Relaxed structures from a DFT study of randomly placed C atoms on N sites in TiN (Fm-3m); 2.9 per 100 lattice sites, or 6% of the N sites

They can include metastable forms, forms that only their symmetry keeps from distorting, and reference structures, such as a clean host or a free molecule. Many lattices were held, and may come from another functional. Learned potentials proposed many of the starting structures, and made any amorphous part.

A periodic cell (6 C, 98 N and 104 Ti atoms), relaxed in PBEsol with the lattice free:
208
Lattice="6.3265 -8.436 6.3259 -10.5376 -6.3184 0.0052 4.2233 -6.3233 -10.5436" pbc="T T T"
N -4.204 -14.755 -8.428
Ti -4.204 -12.648 -8.428
N -2.097 -12.649 -8.437
Ti 0.011 -12.648 -8.435
N -4.212 -10.541 -8.431
Ti -2.1 -10.538 -8.419
N 0.014 -10.536 -8.433
Ti 2.122 -10.539 -8.432
N -2.096 -8.424 -8.431
Ti 0.011 -8.425 -8.436
N 2.118 -8.432 -8.434
Ti 4.225 -8.43 -8.433
Ti 2.112 -6.324 -8.438
N 4.224 -6.327 -8.439
Ti -2.101 -16.872 -6.316
N 0.005 -16.868 -6.332
Ti -4.209 -14.756 -6.321
N -2.102 -14.762 -6.325
Ti 0.007 -14.759 -6.312
N 2.123 -14.75 -6.335
N -4.211 -12.652 -6.323
Ti 6.332 -12.65 -6.32
Ti -2.099 -12.634 -6.324
N 0.015 -12.648 -6.329
Ti 2.123 -12.64 -6.333
N 4.226 -12.65 -6.327
N -6.316 -10.536 -6.328
Ti -4.193 -10.544 -6.316
C -2.099 -10.538 -6.323
Ti -0.004 -10.534 -6.324
N 2.123 -10.54 -6.326
Ti 4.234 -10.543 -6.326
N 6.336 -10.545 -6.321
N -4.214 -8.434 -6.314
Ti -2.104 -8.441 -6.319
N 0.011 -8.423 -6.326
Ti 2.12 -8.439 -6.322
N 4.224 -8.432 -6.326
Ti 0.009 -6.317 -6.323
N 2.115 -6.327 -6.333
Ti 4.219 -6.323 -6.334
Ti 2.113 -4.213 -6.315
N 0.007 -18.984 -4.212
Ti 2.117 -18.963 -4.217
N -2.11 -16.869 -4.213
Ti 0.019 -16.857 -4.212
C 2.122 -16.867 -4.215
Ti 4.217 -16.862 -4.219
N 6.343 -16.867 -4.213
N -4.216 -14.751 -4.212
Ti -2.09 -14.761 -4.212
C 0.007 -14.753 -4.215
Ti 2.112 -14.76 -4.217
N 4.238 -14.752 -4.215
Ti 6.344 -14.762 -4.216
N 8.448 -14.761 -4.216
Ti 0.011 -12.657 -4.219
N 6.334 -12.651 -4.216
Ti 8.44 -12.653 -4.218
Ti -4.21 -12.646 -4.218
N -2.101 -12.649 -4.209
N 2.121 -12.637 -4.224
Ti 4.226 -12.646 -4.221
Ti -6.332 -10.535 -4.219
N -4.206 -10.54 -4.207
Ti -2.092 -10.535 -4.226
N 0.017 -10.532 -4.211
Ti 2.12 -10.536 -4.221
N 4.218 -10.54 -4.216
Ti 6.318 -10.539 -4.215
N -6.314 -8.423 -4.211
Ti -4.207 -8.434 -4.206
N -2.101 -8.424 -4.208
Ti 0.006 -8.425 -4.216
N 2.11 -8.433 -4.215
Ti 4.214 -8.436 -4.221
N -4.215 -6.324 -4.209
Ti -2.107 -6.316 -4.217
N 0 -6.322 -4.215
Ti 2.113 -6.313 -4.223
N 4.223 -6.329 -4.225
Ti 0.018 -4.214 -4.216
C 2.112 -4.215 -4.218
Ti 0.005 -18.977 -2.107
Ti -2.105 -16.863 -2.108
N 0.005 -16.868 -2.095
Ti 2.12 -16.867 -2.117
Ti -4.212 -14.752 -2.105
N -2.104 -14.754 -2.1
Ti 0.007 -14.757 -2.118
N 2.122 -14.756 -2.101
Ti 4.232 -14.752 -2.106
N 6.334 -14.757 -2.107
Ti 6.339 -12.651 -2.112
N 8.441 -12.652 -2.112
N -4.206 -12.645 -2.11
Ti -2.101 -12.645 -2.098
N 0.004 -12.643 -2.106
Ti 2.113 -12.644 -2.095
N 4.227 -12.649 -2.111
N -6.315 -10.531 -2.105
Ti -4.203 -10.537 -2.101
N -2.101 -10.538 -2.103
Ti 0.001 -10.53 -2.103
N 2.114 -10.535 -2.111
Ti 4.226 -10.544 -2.105
N 6.329 -10.542 -2.107
N -8.429 -8.424 -2.099
Ti -6.321 -8.422 -2.106
N -4.213 -8.429 -2.106
Ti -2.102 -8.43 -2.102
N 0.005 -8.428 -2.108
Ti 2.112 -8.431 -2.108
N 4.218 -8.436 -2.113
N -6.321 -6.316 -2.102
Ti -4.212 -6.32 -2.104
N -2.108 -6.32 -2.106
Ti -0.004 -6.327 -2.107
N 2.106 -6.324 -2.108
Ti 4.222 -6.325 -2.096
Ti -2.11 -4.213 -2.104
N -0.002 -4.216 -2.104
Ti 2.11 -4.214 -2.121
Ti 0.001 -2.104 -2.109
N -2.1 -16.856 0
Ti 0.007 -16.866 0.012
N -4.208 -14.756 0.005
N 0.004 -14.76 0.012
N 4.226 -14.755 0.001
Ti -2.1 -14.748 0.007
Ti 2.113 -14.744 0.008
Ti -4.228 -12.646 0.001
N -2.103 -12.644 0.003
Ti 0.023 -12.65 0.006
C 2.115 -12.648 0.003
Ti 4.207 -12.648 0.003
N 6.33 -12.65 -0.004
Ti 2.113 -10.551 0.002
Ti -6.318 -10.546 0.009
N -4.209 -10.532 0.001
Ti -2.105 -10.541 0.002
N 0.001 -10.533 0.002
N 4.225 -10.542 0.002
Ti 6.332 -10.546 0
Ti -8.426 -8.433 0.01
N -6.322 -8.422 0.002
Ti -4.214 -8.423 -0.005
N -2.106 -8.431 0
Ti 0.002 -8.422 0
N 2.106 -8.426 0.001
Ti 4.217 -8.42 0
N -8.429 -6.327 0.005
Ti -6.324 -6.316 -0.001
N -4.219 -6.317 0.003
Ti -2.113 -6.321 0.004
N -0.004 -6.32 0.001
Ti 2.122 -6.315 0.005
C 4.215 -6.324 0
N -6.319 -4.211 -0.002
Ti -4.209 -4.212 0.007
N -2.107 -4.214 0.003
Ti -0.003 -4.217 0.004
N 2.106 -4.213 0.007
Ti -2.1 -2.107 -0.001
N 0.006 -2.116 0.001
Ti 0.002 -0.014 -0.002
Ti -2.101 -16.871 2.114
Ti -4.208 -14.752 2.113
Ti 0.004 -14.753 2.123
N -2.103 -14.745 2.113
N -4.208 -12.644 2.118
Ti -2.106 -12.636 2.105
N -0.003 -12.643 2.113
Ti 2.105 -12.645 2.102
N 4.218 -12.649 2.115
N -6.321 -10.533 2.121
Ti -4.211 -10.536 2.102
N -2.104 -10.534 2.106
Ti 0.004 -10.535 2.107
N 2.111 -10.534 2.116
Ti 4.217 -10.547 2.109
N 6.324 -10.538 2.109
Ti -6.32 -8.429 2.11
N -4.214 -8.431 2.104
Ti -2.106 -8.432 2.101
N 0.002 -8.431 2.11
Ti 2.11 -8.43 2.107
N 4.219 -8.438 2.114
N -2.109 -6.323 2.107
Ti -0.004 -6.327 2.11
N 2.107 -6.325 2.116
Ti 4.222 -6.325 2.097
N 0.003 -4.217 2.111
Ti 2.106 -4.218 2.117
N -4.211 -14.755 4.221
Ti -2.103 -14.755 4.219
Ti -4.212 -12.651 4.229
N -2.103 -12.649 4.214
Ti 0.005 -12.648 4.216
N 2.11 -12.647 4.227
Ti -2.105 -10.54 4.231
N 0.008 -10.539 4.214
Ti 2.117 -10.54 4.226
N 4.222 -10.544 4.217
Ti 0.01 -8.431 4.22
N 2.114 -8.434 4.217
Ti 4.218 -8.436 4.224
N 4.218 -6.332 4.221

A periodic cell (6 C, 98 N and 104 Ti atoms), relaxed in PBEsol with the lattice free:
208
Lattice="-10.5406 0.0001 -6.313 -4.23 8.4193 8.44 4.23 8.4198 -8.4405" pbc="T T T"
N -6.316 8.414 -12.648
Ti -4.188 8.422 -12.643
N -6.316 6.32 -10.54
Ti -4.208 6.316 -10.528
Ti -6.321 8.425 -10.542
N -4.211 8.42 -10.531
Ti -2.096 8.423 -10.55
N 0.016 8.418 -10.537
N -6.311 10.527 -10.541
Ti -4.203 10.524 -10.544
Ti -8.419 4.22 -8.425
C -6.319 4.211 -8.427
N -8.434 6.319 -8.425
Ti -6.317 6.304 -8.427
N -4.205 6.32 -8.424
Ti -2.097 6.314 -8.423
Ti -8.429 8.415 -8.419
N -6.322 8.424 -8.432
Ti -4.211 8.425 -8.424
N -2.1 8.42 -8.421
Ti 0.01 8.42 -8.43
N 2.119 8.414 -8.445
N -8.432 10.518 -8.422
Ti -6.319 10.532 -8.415
N -4.207 10.527 -8.432
Ti -2.101 10.523 -8.424
Ti -8.429 12.64 -8.426
N -6.314 12.63 -8.442
Ti -8.426 2.108 -6.318
N -6.319 2.106 -6.318
N -8.435 4.209 -6.312
Ti -6.321 4.204 -6.328
N -4.208 4.208 -6.314
Ti -2.099 4.209 -6.313
Ti -8.431 6.311 -6.318
N -6.322 6.312 -6.311
Ti -4.215 6.311 -6.321
N -2.103 6.315 -6.318
Ti 0.01 6.309 -6.326
N 2.114 6.307 -6.329
N -8.435 8.415 -6.313
Ti -6.32 8.43 -6.317
N -4.21 8.417 -6.317
Ti -2.104 8.423 -6.312
N 0 8.415 -6.325
Ti 2.109 8.428 -6.33
Ti -8.42 10.521 -6.311
C -6.325 10.523 -6.319
Ti -4.228 10.524 -6.318
N -2.101 10.525 -6.32
Ti 0.025 10.524 -6.327
C 2.12 10.524 -6.333
N -8.442 12.63 -6.316
Ti -6.321 12.624 -6.311
N -4.203 12.635 -6.325
Ti -2.096 12.629 -6.322
Ti -8.43 14.74 -6.329
N -6.316 14.743 -6.325
Ti -10.556 2.103 -4.214
N -8.431 2.111 -4.21
Ti -6.317 2.105 -4.205
N -4.206 2.11 -4.213
N -10.539 4.214 -4.213
Ti -8.426 4.214 -4.201
N -6.321 4.215 -4.202
Ti -4.215 4.216 -4.206
N -2.106 4.209 -4.212
Ti 0.001 4.211 -4.215
N 2.108 4.21 -4.226
Ti -10.541 6.32 -4.213
N -8.431 6.313 -4.208
Ti -6.325 6.311 -4.205
N -4.217 6.315 -4.211
Ti -2.106 6.315 -4.215
N 0.005 6.315 -4.216
Ti 2.116 6.31 -4.22
N -10.544 8.422 -4.21
Ti -8.435 8.413 -4.205
N -6.325 8.409 -4.202
Ti -4.214 8.415 -4.213
N -2.104 8.42 -4.21
Ti 0.007 8.42 -4.219
N 2.114 8.414 -4.215
Ti -10.552 10.526 -4.212
N -8.443 10.52 -4.199
Ti -6.325 10.521 -4.214
N -4.207 10.52 -4.205
Ti -2.101 10.525 -4.219
N 0.005 10.525 -4.213
Ti 2.116 10.52 -4.235
N -10.554 12.629 -4.213
Ti -8.424 12.629 -4.206
C -6.326 12.627 -4.206
Ti -4.226 12.628 -4.212
N -2.096 12.629 -4.215
Ti 0.015 12.629 -4.218
Ti -10.553 14.729 -4.206
N -8.444 14.734 -4.2
Ti -6.325 14.735 -4.208
N -4.205 14.734 -4.213
N -6.324 2.11 -2.093
Ti -4.215 2.102 -2.108
N -2.11 2.104 -2.114
Ti -0.002 2.109 -2.113
N -12.649 4.21 -2.097
Ti -10.543 4.208 -2.112
N -8.436 4.209 -2.098
Ti -6.328 4.212 -2.092
N -4.22 4.208 -2.101
Ti -2.112 4.208 -2.114
N -0.003 4.211 -2.109
Ti -12.658 6.319 -2.086
N -10.541 6.313 -2.106
Ti -8.429 6.316 -2.097
N -6.323 6.313 -2.098
Ti -4.215 6.315 -2.1
N -2.111 6.315 -2.111
Ti -0.004 6.314 -2.106
N -12.649 8.426 -2.101
Ti -10.543 8.416 -2.105
N -8.437 8.42 -2.1
Ti -6.329 8.416 -2.094
N -4.218 8.42 -2.104
Ti -2.106 8.421 -2.108
N 0.004 8.419 -2.11
N -10.547 10.52 -2.103
Ti -8.437 10.523 -2.092
N -6.327 10.519 -2.086
Ti -4.217 10.525 -2.098
N -2.11 10.525 -2.109
Ti 0 10.52 -2.101
Ti -10.549 12.63 -2.087
N -8.436 12.63 -2.097
Ti -6.324 12.624 -2.109
N -4.215 12.63 -2.1
Ti -2.109 12.63 -2.109
N 0 12.625 -2.114
N -6.332 14.734 -2.088
Ti -4.225 14.734 -2.104
N -2.115 14.734 -2.109
Ti 0.015 14.735 -2.11
Ti -0.003 0.001 0
N -4.223 2.104 0.001
Ti -2.111 2.102 0.01
N 0.005 2.105 -0.01
Ti -8.433 4.211 0.004
N -6.325 4.21 0.014
Ti -4.219 4.209 0.003
N -2.111 4.214 -0.006
Ti -0.003 4.209 -0.002
C -12.655 6.315 0.014
Ti -10.558 6.31 0.006
N -8.432 6.313 0.011
Ti -6.323 6.314 0.009
N -4.214 6.314 0.005
Ti -2.108 6.319 -0.008
N 0 6.314 -0.004
Ti -12.656 8.408 0.009
N -10.542 8.418 0.004
Ti -8.435 8.413 0.003
N -6.326 8.42 0.013
Ti -4.22 8.417 0.003
N -2.113 8.422 0
Ti -0.005 8.419 -0.001
N -12.662 10.528 0.015
Ti -10.548 10.537 0.008
N -8.434 10.52 0.014
Ti -6.326 10.526 0.022
N -4.224 10.524 0.007
Ti -2.119 10.526 -0.001
N -0.007 10.526 -0.001
Ti -8.45 12.631 0.013
N -6.323 12.628 0.02
Ti -4.213 12.631 0.007
N -2.111 12.628 0
Ti -0.01 12.629 -0.008
N -4.223 14.734 0.005
Ti -2.118 14.73 0.001
N -0.006 14.734 0.001
N -4.221 4.214 2.113
Ti -2.113 4.201 2.108
Ti -8.437 6.321 2.118
N -6.329 6.314 2.117
Ti -4.22 6.32 2.109
N -2.11 6.323 2.099
N -12.665 8.426 2.123
Ti -10.551 8.428 2.135
N -8.437 8.421 2.115
Ti -6.326 8.417 2.119
N -4.218 8.421 2.114
Ti -2.111 8.427 2.107
Ti -8.443 10.523 2.119
N -6.332 10.524 2.119
Ti -4.22 10.524 2.114
N -2.115 10.525 2.111
N -4.226 12.628 2.116
Ti -2.121 12.621 2.105
Ti -6.327 6.314 4.225
N -4.224 6.314 4.216
C -10.553 8.424 4.231
Ti -8.456 8.419 4.23
N -6.326 8.419 4.223
Ti -4.215 8.418 4.224
Ti -6.329 10.523 4.217
N -4.222 10.524 4.221
Ti -2.116 10.53 4.223
Ti -6.337 8.418 6.325
N -4.23 8.424 6.331

A periodic cell (6 C, 98 N and 104 Ti atoms), relaxed in PBEsol with the lattice free:
208
Lattice="-0.0001 -8.4333 8.4336 -4.2275 8.4442 8.4445 -12.6259 -2.097 -2.0969" pbc="T T T"
N -12.628 -2.093 0.017
Ti -10.523 -2.099 0.009
N -8.417 -2.104 0.006
Ti -12.624 0.017 0.02
N -10.522 0.011 0.012
Ti -8.418 0.003 0.005
N -6.314 -0.003 0.004
N -2.104 0.005 0.011
Ti -0.002 -0.001 0.007
Ti -12.623 -6.307 2.134
N -12.62 -4.196 2.118
Ti -10.512 -4.206 2.119
N -8.413 -4.211 2.113
Ti -12.619 -2.09 2.124
N -10.523 -2.097 2.119
Ti -8.428 -2.102 2.117
N -6.32 -2.109 2.102
Ti -4.208 -2.107 2.123
N -2.098 -2.098 2.114
N -12.626 0.018 2.126
Ti -10.516 0.012 2.12
N -8.416 0.005 2.115
Ti -6.317 -0.005 2.113
N -4.211 0.004 2.102
Ti -2.106 0.004 2.119
Ti -12.626 2.121 2.134
N -10.527 2.121 2.123
Ti -8.428 2.112 2.118
N -6.325 2.101 2.116
Ti -4.215 2.115 2.126
Ti -12.625 -8.41 4.229
C -12.627 -6.31 4.23
Ti -10.533 -6.312 4.23
N -8.412 -6.32 4.223
Ti -12.624 -4.212 4.231
N -10.52 -4.2 4.227
Ti -8.419 -4.212 4.219
N -6.32 -4.219 4.213
Ti -4.214 -4.209 4.222
N -2.104 -4.21 4.215
N -12.638 -2.086 4.232
Ti -10.541 -2.092 4.228
N -8.43 -2.102 4.223
Ti -6.304 -2.106 4.211
C -4.212 -2.108 4.22
Ti -2.121 -2.099 4.221
N -14.735 0.019 4.241
Ti -12.627 0.024 4.23
N -10.532 0.012 4.23
Ti -8.436 0.012 4.226
N -6.331 0.001 4.218
Ti -4.214 0.005 4.223
N -2.098 0.009 4.226
Ti -14.743 2.126 4.238
N -12.644 2.129 4.238
Ti -10.543 2.117 4.226
N -8.434 2.117 4.226
Ti -6.308 2.107 4.225
C -4.216 2.118 4.224
Ti -2.125 2.116 4.22
N -14.747 4.235 4.237
Ti -12.639 4.232 4.232
N -10.535 4.228 4.231
Ti -8.43 4.22 4.233
N -6.331 4.216 4.24
Ti -4.225 4.218 4.228
N -12.626 -8.423 6.345
Ti -10.523 -8.423 6.336
N -8.42 -8.426 6.331
Ti -12.623 -6.312 6.328
N -10.515 -6.314 6.342
Ti -8.412 -6.314 6.333
N -6.314 -6.326 6.324
Ti -4.217 -6.323 6.318
N -2.11 -6.322 6.331
N -12.632 -4.196 6.347
Ti -10.533 -4.206 6.339
N -8.431 -4.207 6.329
Ti -6.327 -4.209 6.34
N -4.214 -4.218 6.329
Ti -2.091 -4.206 6.332
Ti -12.634 -2.086 6.34
N -10.53 -2.096 6.336
Ti -8.426 -2.101 6.329
N -6.327 -2.096 6.322
Ti -4.222 -2.108 6.315
N -2.11 -2.097 6.335
N -12.64 0.018 6.341
Ti -10.533 0.012 6.34
N -8.427 0.008 6.332
Ti -6.322 0.011 6.323
N -4.217 0.006 6.342
Ti -2.109 0.009 6.331
N -14.744 2.129 6.344
Ti -12.638 2.121 6.34
N -10.536 2.122 6.337
Ti -8.435 2.116 6.334
N -6.331 2.116 6.337
Ti -4.22 2.12 6.324
Ti -14.748 4.239 6.347
N -12.643 4.232 6.342
Ti -10.537 4.233 6.342
N -8.432 4.227 6.335
N -4.222 4.229 6.337
N -14.749 6.346 6.347
Ti -12.643 6.342 6.341
N -10.537 6.335 6.337
N -6.33 6.33 6.347
Ti -4.226 6.332 6.341
Ti -14.747 0.018 6.352
Ti -6.325 4.224 6.351
Ti -4.209 -8.433 8.429
N -8.426 -6.321 8.443
Ti -6.313 -6.311 8.437
N -4.206 -6.324 8.432
Ti -2.104 -6.319 8.439
N -10.531 -4.204 8.446
Ti -8.412 -4.207 8.444
C -6.321 -4.211 8.438
Ti -4.229 -4.211 8.437
N -2.107 -4.211 8.445
Ti -10.546 -2.097 8.447
N -8.438 -2.093 8.439
Ti -6.319 -2.104 8.449
N -4.206 -2.095 8.444
Ti -2.104 -2.103 8.447
Ti -12.639 0.017 8.45
N -10.533 0.013 8.446
Ti -8.426 0.016 8.436
N -6.325 0.022 8.429
Ti -4.223 0.014 8.447
N -2.117 0.007 8.44
Ti -14.748 2.129 8.447
N -12.642 2.126 8.45
Ti -10.535 2.122 8.449
N -8.43 2.121 8.445
Ti -6.323 2.129 8.446
N -4.221 2.12 8.449
N -10.538 4.227 8.443
Ti -8.434 4.228 8.437
N -6.328 4.234 8.45
Ti -4.223 4.227 8.441
Ti -10.537 6.332 8.443
N -8.435 6.337 8.441
N -4.226 6.336 8.446
N -12.631 -6.309 8.456
Ti -10.537 -6.311 8.451
N -14.738 -4.198 8.454
Ti -12.634 -4.202 8.455
Ti -14.73 -2.089 8.452
N -12.638 -2.092 8.451
N -14.746 0.022 8.456
Ti -16.847 4.241 8.454
N -14.746 4.237 8.456
Ti -12.644 4.235 8.452
Ti -6.331 6.339 8.454
N -2.104 -6.319 10.545
Ti -6.322 -4.205 10.544
N -8.441 0.013 10.548
Ti -10.541 4.233 10.547
N -8.434 4.226 10.55
Ti -6.327 4.242 10.547
N -14.736 -6.301 10.563
Ti -14.734 -4.192 10.557
N -12.638 -4.2 10.561
Ti -10.543 -4.202 10.552
N -8.437 -4.212 10.558
N -4.206 -4.207 10.551
Ti -2.099 -4.209 10.551
N -14.743 -2.086 10.564
Ti -12.64 -2.09 10.559
N -10.537 -2.096 10.555
Ti -8.417 -2.097 10.553
C -6.324 -2.099 10.553
Ti -4.231 -2.098 10.559
Ti -14.739 0.018 10.56
N -12.642 0.018 10.561
Ti -10.547 0.01 10.553
Ti -6.326 0.008 10.555
N -4.211 0.016 10.55
N -14.742 2.13 10.559
Ti -12.638 2.126 10.56
N -10.536 2.121 10.555
Ti -8.433 2.119 10.556
N -6.328 2.134 10.552
Ti -4.225 2.124 10.557
N -4.225 4.231 10.551
Ti -14.742 -2.092 12.673
N -12.645 -2.092 12.667
Ti -10.548 -2.093 12.664
N -8.442 -2.107 12.662
Ti -6.324 -2.092 12.656
N -4.211 -2.097 12.67
N -14.747 0.018 12.671
Ti -12.648 0.018 12.67
N -10.544 0.012 12.662
Ti -8.422 0.005 12.667
C -6.328 0.013 12.665
Ti -4.236 0.013 12.659
Ti -10.533 2.118 12.661
N -8.436 2.117 12.659
Ti -6.334 2.111 12.663
N -4.221 2.124 12.661
Ti -8.433 -2.096 14.765
Ti -10.546 0.007 14.774
N -8.439 0.011 14.773
Ti -6.328 0.007 14.767
N -4.221 0.006 14.775
